Relaxed structures from a DFT study of Mn on Rh's site at the 1/2⟨110⟩ 60° dislocation in Rh (Fm-3m)

They can include metastable forms and reference structures, such as a clean host or a free molecule. Learned potentials proposed many of the starting structures, and made any amorphous part.

The defect in the dipole's cell (MnRh629, net moment 1.7 μB), relaxed in PBEsol with the first 420 atoms held:
630
Lattice="40.6923 0 -0.6684 1.2043 26.2167 0.6924 0 0 8.0214" pbc="T T T"
Rh 19.523 1.009 -0.283
Rh 39.639 9.877 -0.299
Rh 29.058 0.848 -0.168
Rh 24.29 0.858 -0.246
Rh 25.884 3.016 -0.175
Rh 21.156 3.115 -0.21
Rh 22.783 5.244 -0.15
Rh 38.204 7.618 -0.202
Rh 35.098 9.699 -0.171
Rh 36.579 11.949 -0.233
Rh 33.828 0.95 -0.06
Rh 30.61 3.037 -0.112
Rh 35.337 3.162 -0.056
Rh 27.461 5.187 -0.125
Rh 32.133 5.243 -0.098
Rh 36.815 5.379 -0.078
Rh 33.62 7.463 -0.122
Rh 38.6 1.124 0.007
Rh 40.088 3.338 0.003
Rh 2.021 7.829 0.24
Rh 33.509 24.956 0.602
Rh 0.868 5.543 0.703
Rh 35.343 20.712 0.672
Rh 36.815 22.917 0.705
Rh 38.303 25.131 0.701
Rh 2.701 1.299 0.774
Rh 40.088 20.876 0.786
Rh 41.566 23.092 0.764
Rh 7.524 1.367 0.937
Rh 4.237 3.482 0.891
Rh 40.325 14.306 0.942
Rh 38.699 18.637 0.91
Rh 17.13 1.117 1.041
Rh 12.33 1.321 1.006
Rh 9.119 3.534 1.036
Rh 40.47 7.722 1.049
Rh 38.845 12.043 1.031
Rh 37.264 16.377 1.008
Rh 26.672 0.838 1.121
Rh 21.91 0.917 1.071
Rh 23.523 3.05 1.142
Rh 18.78 3.206 1.115
Rh 13.991 3.427 1.091
Rh 5.761 5.64 1.101
Rh 37.373 9.78 1.11
Rh 35.793 14.118 1.095
Rh 31.446 0.884 1.229
Rh 28.246 3.013 1.191
Rh 25.124 5.201 1.198
Rh 29.797 5.202 1.227
Rh 20.435 5.313 1.179
Rh 34.471 5.305 1.249
Rh 15.682 5.508 1.171
Rh 10.679 5.668 1.161
Rh 31.317 7.41 1.23
Rh 35.918 7.533 1.186
Rh 13.092 7.872 1.235
Rh 32.817 9.634 1.207
Rh 34.31 11.87 1.167
Rh 36.211 1.033 1.312
Rh 32.972 3.09 1.255
Rh 37.709 3.246 1.306
Rh 39.172 5.462 1.281
Rh 8.712 7.89 1.279
Rh 14.644 9.988 1.295
Rh 10.167 10.113 1.344
Rh 4.257 7.856 1.431
Rh 5.706 10.07 1.444
Rh 7.198 12.293 1.428
Rh 11.697 12.292 1.371
Rh 13.247 14.443 1.402
Rh 8.709 14.504 1.432
Rh 2.382 25.305 1.436
Rh 2.685 12.212 1.54
Rh 4.172 14.444 1.496
Rh 1.112 16.556 1.548
Rh 5.676 16.668 1.478
Rh 10.244 16.691 1.451
Rh 2.59 18.792 1.498
Rh 7.199 18.879 1.478
Rh 11.812 18.861 1.483
Rh 4.077 21.012 1.474
Rh 13.427 21.012 1.526
Rh 8.749 21.069 1.501
Rh 5.6 23.218 1.488
Rh 7.151 25.407 1.544
Rh 1.209 9.975 1.613
Rh 15.054 23.141 1.586
Rh 10.326 23.24 1.551
Rh 11.919 25.398 1.622
Rh 16.687 25.248 1.658
Rh 31.1 24.913 1.846
Rh 34.413 22.821 1.972
Rh 35.906 25.035 1.999
Rh 0.304 1.219 2.051
Rh 1.797 3.434 2.077
Rh 37.731 20.793 2.1
Rh 39.194 23.009 2.075
Rh 40.692 25.222 2.07
Rh 5.11 1.342 2.204
Rh 40.986 18.722 2.196
Rh 9.931 1.367 2.315
Rh 6.673 3.512 2.323
Rh 3.327 5.594 2.303
Rh 41.111 12.137 2.288
Rh 39.531 16.474 2.272
Rh 36.434 18.532 2.334
Rh 24.29 0.858 2.428
Rh 19.523 1.009 2.391
Rh 14.732 1.227 2.363
Rh 16.392 3.313 2.441
Rh 11.568 3.517 2.406
Rh 39.639 9.877 2.374
Rh 36.579 11.949 2.441
Rh 38.059 14.212 2.351
Rh 35.003 16.28 2.438
Rh 29.058 0.848 2.506
Rh 25.884 3.016 2.499
Rh 21.156 3.115 2.464
Rh 22.783 5.244 2.524
Rh 27.461 5.187 2.549
Rh 18.073 5.403 2.511
Rh 13.223 5.612 2.504
Rh 8.193 5.663 2.482
Rh 38.204 7.618 2.472
Rh 35.098 9.699 2.502
Rh 33.828 0.95 2.613
Rh 30.61 3.037 2.562
Rh 35.337 3.162 2.617
Rh 32.133 5.243 2.576
Rh 36.815 5.379 2.596
Rh 33.62 7.463 2.552
Rh 15.296 7.746 2.563
Rh 10.905 7.923 2.589
Rh 38.6 1.124 2.681
Rh 40.088 3.338 2.677
Rh 6.492 7.859 2.666
Rh 7.936 10.096 2.723
Rh 12.404 10.082 2.652
Rh 9.446 12.31 2.731
Rh 4.946 12.263 2.812
Rh 6.442 14.485 2.795
Rh 10.978 14.492 2.751
Rh 3.393 16.621 2.843
Rh 7.96 16.694 2.798
Rh 12.528 16.655 2.783
Rh 4.893 18.845 2.82
Rh 9.506 18.885 2.816
Rh 1.739 20.95 2.801
Rh 6.413 21.054 2.822
Rh 3.238 23.165 2.794
Rh 4.764 25.371 2.82
Rh 2.021 7.829 2.913
Rh 3.464 10.04 2.855
Rh 1.901 14.385 2.884
Rh 11.086 21.055 2.852
Rh 7.963 23.243 2.859
Rh 12.687 23.206 2.908
Rh 9.538 25.418 2.928
Rh 14.3 25.339 2.979
Rh 35.343 20.712 3.346
Rh 33.509 24.956 3.276
Rh 2.701 1.299 3.447
Rh 0.868 5.543 3.376
Rh 36.815 22.917 3.379
Rh 41.566 23.092 3.438
Rh 38.303 25.131 3.375
Rh 40.088 20.876 3.459
Rh 7.524 1.367 3.611
Rh 4.237 3.482 3.565
Rh 40.325 14.306 3.616
Rh 38.699 18.637 3.584
Rh 21.91 0.917 3.744
Rh 17.13 1.117 3.714
Rh 12.33 1.321 3.679
Rh 9.119 3.534 3.71
Rh 40.47 7.722 3.722
Rh 38.845 12.043 3.705
Rh 37.264 16.377 3.682
Rh 26.672 0.838 3.795
Rh 23.523 3.05 3.816
Rh 18.78 3.206 3.788
Rh 13.991 3.427 3.765
Rh 15.682 5.508 3.845
Rh 5.761 5.64 3.775
Rh 10.679 5.668 3.835
Rh 37.373 9.78 3.784
Rh 34.31 11.87 3.84
Rh 35.793 14.118 3.769
Rh 31.446 0.884 3.903
Rh 28.247 3.013 3.864
Rh 32.972 3.09 3.929
Rh 25.124 5.201 3.871
Rh 29.797 5.202 3.901
Rh 20.435 5.313 3.852
Rh 34.471 5.305 3.923
Rh 31.317 7.41 3.904
Rh 35.918 7.533 3.86
Rh 13.092 7.872 3.909
Rh 32.817 9.634 3.881
Rh 36.211 1.033 3.985
Rh 37.709 3.246 3.98
Rh 39.172 5.462 3.955
Rh 8.712 7.89 3.953
Rh 14.644 9.988 3.969
Rh 10.167 10.113 4.018
Rh 11.697 12.292 4.044
Rh 4.257 7.856 4.105
Rh 5.706 10.07 4.117
Rh 7.198 12.293 4.102
Rh 13.247 14.443 4.076
Rh 8.709 14.504 4.106
Rh 10.244 16.691 4.125
Rh 4.077 21.012 4.148
Rh 2.382 25.305 4.11
Rh 2.685 12.212 4.213
Rh 4.172 14.444 4.17
Rh 1.112 16.556 4.222
Rh 5.676 16.668 4.152
Rh 2.59 18.792 4.172
Rh 7.199 18.879 4.152
Rh 11.812 18.861 4.156
Rh 13.427 21.012 4.2
Rh 8.749 21.069 4.175
Rh 5.6 23.218 4.161
Rh 10.326 23.24 4.225
Rh 7.151 25.407 4.217
Rh 1.209 9.975 4.286
Rh 15.054 23.141 4.26
Rh 16.687 25.248 4.332
Rh 11.919 25.398 4.295
Rh 31.1 24.913 4.519
Rh 34.413 22.821 4.646
Rh 0.304 1.219 4.725
Rh 39.194 23.009 4.749
Rh 35.906 25.035 4.672
Rh 40.692 25.222 4.744
Rh 1.797 3.434 4.751
Rh 37.731 20.793 4.774
Rh 5.11 1.342 4.877
Rh 39.531 16.474 4.946
Rh 40.986 18.722 4.87
Rh 14.732 1.227 5.036
Rh 9.931 1.367 4.989
Rh 6.672 3.512 4.996
Rh 3.327 5.594 4.977
Rh 39.639 9.877 5.048
Rh 41.111 12.137 4.962
Rh 38.059 14.212 5.025
Rh 36.434 18.532 5.008
Rh 24.29 0.858 5.102
Rh 19.523 1.009 5.065
Rh 21.156 3.115 5.138
Rh 16.392 3.313 5.115
Rh 11.568 3.517 5.079
Rh 38.204 7.618 5.146
Rh 36.579 11.949 5.114
Rh 35.003 16.28 5.112
Rh 29.058 0.848 5.18
Rh 25.884 3.016 5.173
Rh 30.61 3.037 5.236
Rh 22.783 5.244 5.198
Rh 27.461 5.187 5.223
Rh 32.133 5.243 5.25
Rh 18.073 5.403 5.184
Rh 13.223 5.612 5.177
Rh 8.193 5.663 5.156
Rh 33.62 7.463 5.226
Rh 15.296 7.746 5.237
Rh 35.098 9.699 5.176
Rh 33.828 0.95 5.287
Rh 35.337 3.162 5.291
Rh 40.088 3.338 5.35
Rh 36.815 5.379 5.27
Rh 6.492 7.859 5.34
Rh 10.905 7.923 5.263
Rh 12.404 10.082 5.325
Rh 38.6 1.124 5.354
Rh 7.936 10.096 5.397
Rh 9.446 12.31 5.404
Rh 10.978 14.492 5.425
Rh 3.464 10.04 5.529
Rh 4.946 12.263 5.486
Rh 6.442 14.485 5.469
Rh 3.393 16.621 5.517
Rh 7.96 16.694 5.472
Rh 12.528 16.655 5.456
Rh 4.893 18.845 5.494
Rh 9.506 18.885 5.49
Rh 1.739 20.95 5.475
Rh 6.413 21.054 5.496
Rh 11.086 21.055 5.526
Rh 3.238 23.165 5.468
Rh 7.963 23.243 5.533
Rh 4.764 25.371 5.494
Rh 2.021 7.829 5.587
Rh 1.901 14.385 5.557
Rh 12.687 23.206 5.582
Rh 9.538 25.418 5.602
Rh 14.3 25.339 5.653
Rh 33.509 24.956 5.95
Rh 0.868 5.543 6.05
Rh 35.343 20.712 6.02
Rh 38.303 25.131 6.049
Rh 2.701 1.299 6.121
Rh 40.088 20.876 6.133
Rh 36.815 22.917 6.052
Rh 41.566 23.092 6.112
Rh 4.237 3.482 6.239
Rh 7.524 1.367 6.284
Rh 40.325 14.306 6.29
Rh 38.699 18.637 6.258
Rh 21.91 0.917 6.418
Rh 17.13 1.117 6.388
Rh 12.33 1.321 6.353
Rh 13.991 3.427 6.438
Rh 9.119 3.534 6.383
Rh 5.761 5.64 6.449
Rh 40.47 7.722 6.396
Rh 38.845 12.043 6.378
Rh 35.793 14.118 6.442
Rh 37.264 16.377 6.356
Rh 26.672 0.838 6.469
Rh 23.523 3.05 6.489
Rh 28.247 3.013 6.538
Rh 18.78 3.206 6.462
Rh 25.124 5.201 6.545
Rh 20.435 5.313 6.526
Rh 15.682 5.508 6.518
Rh 10.679 5.668 6.509
Rh 35.918 7.533 6.533
Rh 37.373 9.78 6.457
Rh 34.31 11.87 6.514
Rh 31.446 0.884 6.576
Rh 32.972 3.09 6.603
Rh 29.797 5.202 6.575
Rh 34.471 5.305 6.596
Rh 39.172 5.462 6.629
Rh 31.317 7.41 6.577
Rh 8.712 7.89 6.627
Rh 13.092 7.872 6.583
Rh 32.817 9.634 6.554
Rh 14.644 9.988 6.643
Rh 36.211 1.033 6.659
Rh 37.709 3.246 6.654
Rh 10.167 10.113 6.691
Rh 11.697 12.292 6.718
Rh 4.257 7.856 6.778
Rh 5.706 10.071 6.791
Rh 7.198 12.293 6.775
Rh 4.172 14.444 6.843
Rh 13.247 14.443 6.75
Rh 8.709 14.504 6.78
Rh 5.676 16.668 6.826
Rh 10.244 16.691 6.799
Rh 2.59 18.792 6.846
Rh 7.199 18.879 6.826
Rh 11.812 18.861 6.83
Rh 4.077 21.012 6.821
Rh 8.749 21.069 6.848
Rh 5.6 23.218 6.835
Rh 2.382 25.305 6.784
Rh 2.685 12.212 6.887
Rh 1.112 16.556 6.895
Rh 13.427 21.012 6.874
Rh 15.054 23.141 6.934
Rh 10.326 23.24 6.898
Rh 7.151 25.407 6.891
Rh 1.209 9.975 6.96
Rh 16.687 25.248 7.006
Rh 11.919 25.398 6.969
Rh 31.1 24.913 7.193
Rh 34.413 22.821 7.319
Rh 35.906 25.035 7.346
Rh 0.304 1.219 7.398
Rh 1.797 3.434 7.424
Rh 37.731 20.793 7.447
Rh 39.194 23.009 7.422
Rh 40.692 25.222 7.417
Rh 40.986 18.722 7.544
Rh 5.11 1.342 7.551
Rh 41.111 12.137 7.635
Rh 39.531 16.474 7.62
Rh 14.732 1.227 7.71
Rh 9.931 1.367 7.662
Rh 6.672 3.512 7.67
Rh 3.327 5.594 7.651
Rh 38.059 14.212 7.698
Rh 36.434 18.532 7.681
Rh 16.392 3.313 7.788
Rh 11.568 3.517 7.753
Rh 8.193 5.663 7.829
Rh 35.003 16.28 7.785
Rh 18.073 5.403 7.858
Rh 13.223 5.612 7.851
Rh 15.296 7.746 7.911
Rh 10.905 7.924 7.936
Rh 6.492 7.859 8.014
Rh 12.404 10.082 7.999
Rh 7.936 10.096 8.07
Rh 9.446 12.31 8.078
Rh 6.442 14.485 8.143
Rh 10.978 14.492 8.1
Rh 7.96 16.694 8.146
Rh 12.528 16.655 8.131
Rh 1.739 20.95 8.149
Rh 3.238 23.165 8.142
Rh 3.464 10.04 8.202
Rh 4.946 12.263 8.16
Rh 1.901 14.385 8.232
Rh 3.393 16.621 8.191
Rh 4.893 18.845 8.168
Rh 9.506 18.885 8.164
Rh 6.413 21.054 8.171
Rh 11.086 21.055 8.2
Rh 7.963 23.243 8.207
Rh 4.764 25.371 8.168
Rh 12.687 23.206 8.256
Rh 14.3 25.339 8.327
Rh 9.538 25.418 8.276
Rh 33.525 14.043 -0.162
Rh 24.398 7.396 -0.107
Rh 29.011 7.378 -0.102
Rh 19.806 7.525 -0.113
Rh 25.966 9.565 -0.076
Rh 30.534 9.588 -0.102
Rh 21.407 9.667 -0.066
Rh 27.5 11.754 -0.055
Rh 32.038 11.812 -0.12
Rh 22.966 11.819 -0.028
Rh 24.507 13.988 -0.007
Rh 29.01 13.965 -0.049
Rh 26.021 16.139 0.02
Rh 23.121 18.37 0.134
Rh 27.495 18.364 0.098
Rh 25.533 20.581 0.215
Rh 30.448 20.615 0.275
Rh 27.092 22.72 0.34
Rh 22.222 22.826 0.286
Rh 23.881 24.933 0.371
Rh 28.686 24.889 0.439
Rh 31.972 22.773 0.484
Rh 34.189 18.426 1.138
Rh 22.097 7.447 1.226
Rh 26.704 7.373 1.234
Rh 17.536 7.624 1.223
Rh 31.264 13.993 1.239
Rh 32.743 16.216 1.198
Rh 23.683 9.601 1.266
Rh 28.251 9.562 1.251
Rh 19.14 9.758 1.275
Rh 25.233 11.763 1.298
Rh 29.768 11.772 1.255
Rh 20.702 11.898 1.319
Rh 16.198 12.117 1.341
Rh 26.759 13.949 1.322
Rh 28.271 16.161 1.329
Rh 22.264 14.036 1.36
Rh 17.767 14.253 1.383
Rh 23.808 16.171 1.378
Rh 19.327 16.388 1.431
Rh 14.808 16.589 1.443
Rh 29.716 18.398 1.385
Rh 25.301 18.327 1.462
Rh 20.918 18.506 1.489
Rh 16.407 18.732 1.49
Rh 18.139 20.852 1.54
Rh 22.991 20.643 1.552
Rh 28.014 20.59 1.569
Rh 24.646 22.738 1.645
Rh 19.82 22.941 1.61
Rh 32.882 20.661 1.745
Rh 29.536 22.743 1.727
Rh 26.28 24.888 1.735
Rh 21.48 25.026 1.689
Rh 33.525 14.043 2.511
Rh 24.398 7.396 2.567
Rh 29.012 7.377 2.572
Rh 19.806 7.525 2.561
Rh 25.965 9.569 2.598
Rh 30.534 9.588 2.572
Rh 21.406 9.667 2.608
Rh 16.886 9.868 2.619
Rh 22.966 11.815 2.648
Rh 27.502 11.753 2.618
Rh 32.038 11.811 2.554
Rh 29.011 13.962 2.623
Rh 30.498 16.186 2.609
Rh 31.951 18.4 2.621
Rh 18.447 12.002 2.667
Rh 13.949 12.223 2.691
Rh 24.513 13.967 2.682
Rh 20.016 14.141 2.71
Rh 15.512 14.36 2.73
Rh 26.038 16.141 2.711
Rh 21.573 16.268 2.754
Rh 17.079 16.498 2.775
Rh 23.119 18.376 2.815
Rh 27.495 18.361 2.772
Rh 18.679 18.632 2.828
Rh 14.115 18.808 2.824
Rh 25.529 20.584 2.89
Rh 30.447 20.615 2.949
Rh 20.531 20.746 2.881
Rh 15.776 20.943 2.872
Rh 17.431 23.05 2.936
Rh 27.091 22.72 3.014
Rh 22.226 22.822 2.961
Rh 23.881 24.932 3.045
Rh 19.081 25.139 3.01
Rh 28.685 24.888 3.113
Rh 31.972 22.773 3.158
Rh 34.189 18.426 3.811
Rh 22.097 7.447 3.9
Rh 26.704 7.373 3.907
Rh 17.535 7.624 3.897
Rh 23.683 9.6 3.941
Rh 28.251 9.563 3.925
Rh 19.14 9.757 3.949
Rh 29.768 11.772 3.929
Rh 31.263 13.993 3.913
Rh 32.743 16.216 3.869
Rh 25.234 11.761 3.97
Rh 20.702 11.898 3.995
Rh 16.198 12.117 4.015
Rh 26.76 13.949 3.995
Rh 22.265 14.036 4.035
Rh 28.272 16.161 4.002
Rh 17.767 14.253 4.058
Rh 23.806 16.172 4.096
Rh 19.327 16.387 4.104
Rh 14.808 16.589 4.115
Rh 25.301 18.328 4.138
Rh 29.716 18.398 4.06
Rh 20.921 18.505 4.161
Rh 16.407 18.731 4.164
Rh 22.986 20.638 4.222
Rh 28.014 20.591 4.242
Rh 18.139 20.852 4.214
Rh 24.645 22.736 4.32
Rh 19.82 22.941 4.284
Rh 32.882 20.661 4.419
Rh 29.536 22.743 4.401
Rh 26.279 24.888 4.409
Rh 21.48 25.027 4.361
Rh 24.398 7.396 5.241
Rh 29.011 7.378 5.245
Rh 19.806 7.525 5.234
Rh 30.534 9.588 5.245
Rh 32.038 11.812 5.228
Rh 33.525 14.043 5.185
Rh 25.966 9.565 5.272
Rh 21.407 9.667 5.281
Rh 16.887 9.868 5.293
Rh 22.966 11.817 5.323
Rh 27.5 11.754 5.292
Rh 18.446 12.002 5.34
Rh 29.01 13.965 5.297
Rh 30.502 16.186 5.283
Rh 31.952 18.4 5.295
Rh 13.949 12.223 5.365
Rh 24.51 13.977 5.362
Rh 20.017 14.14 5.385
Rh 15.512 14.36 5.404
Rh 26.019 16.142 5.402
Rh 21.59 16.264 5.446
Rh 17.074 16.499 5.45
Rh 27.495 18.366 5.447
Rh 23.124 18.357 5.506
Rh 18.68 18.63 5.501
Rh 14.115 18.808 5.498
Rh 15.776 20.943 5.546
Rh 25.529 20.581 5.566
Rh 30.447 20.615 5.623
Rh 20.532 20.745 5.554
Rh 22.222 22.825 5.636
Rh 17.431 23.05 5.609
Rh 27.091 22.72 5.688
Rh 23.881 24.933 5.719
Rh 19.081 25.138 5.683
Rh 31.972 22.773 5.831
Rh 28.686 24.888 5.787
Rh 32.745 16.216 6.544
Rh 34.189 18.426 6.485
Rh 22.097 7.448 6.574
Rh 26.704 7.371 6.581
Rh 17.536 7.626 6.571
Rh 23.683 9.604 6.615
Rh 28.25 9.562 6.599
Rh 19.142 9.761 6.623
Rh 25.232 11.767 6.646
Rh 29.768 11.772 6.603
Rh 31.263 13.993 6.586
Rh 20.701 11.894 6.667
Rh 16.198 12.118 6.689
Rh 26.762 13.946 6.669
Rh 22.273 14.052 6.708
Rh 17.768 14.254 6.731
Mn 23.809 16.18 6.749
Rh 28.268 16.161 6.677
Rh 29.714 18.396 6.733
Rh 19.33 16.386 6.779
Rh 14.807 16.589 6.79
Rh 25.297 18.305 6.809
Rh 20.918 18.508 6.836
Rh 16.407 18.731 6.837
Rh 22.996 20.635 6.896
Rh 28.015 20.592 6.916
Rh 18.139 20.852 6.888
Rh 24.644 22.734 6.993
Rh 19.821 22.941 6.957
Rh 21.48 25.028 7.035
Rh 32.882 20.661 7.093
Rh 29.538 22.743 7.075
Rh 26.28 24.888 7.083
Rh 16.887 9.868 7.967
Rh 18.447 12.003 8.014
Rh 13.949 12.223 8.038
Rh 30.502 16.186 7.955
Rh 31.952 18.4 7.968
Rh 20.016 14.14 8.056
Rh 15.512 14.36 8.078
Rh 21.592 16.263 8.085
Rh 17.074 16.498 8.122
Rh 18.679 18.63 8.175
Rh 14.115 18.808 8.171
Rh 20.532 20.744 8.228
Rh 15.776 20.943 8.219
Rh 17.431 23.05 8.283
Rh 19.082 25.138 8.357
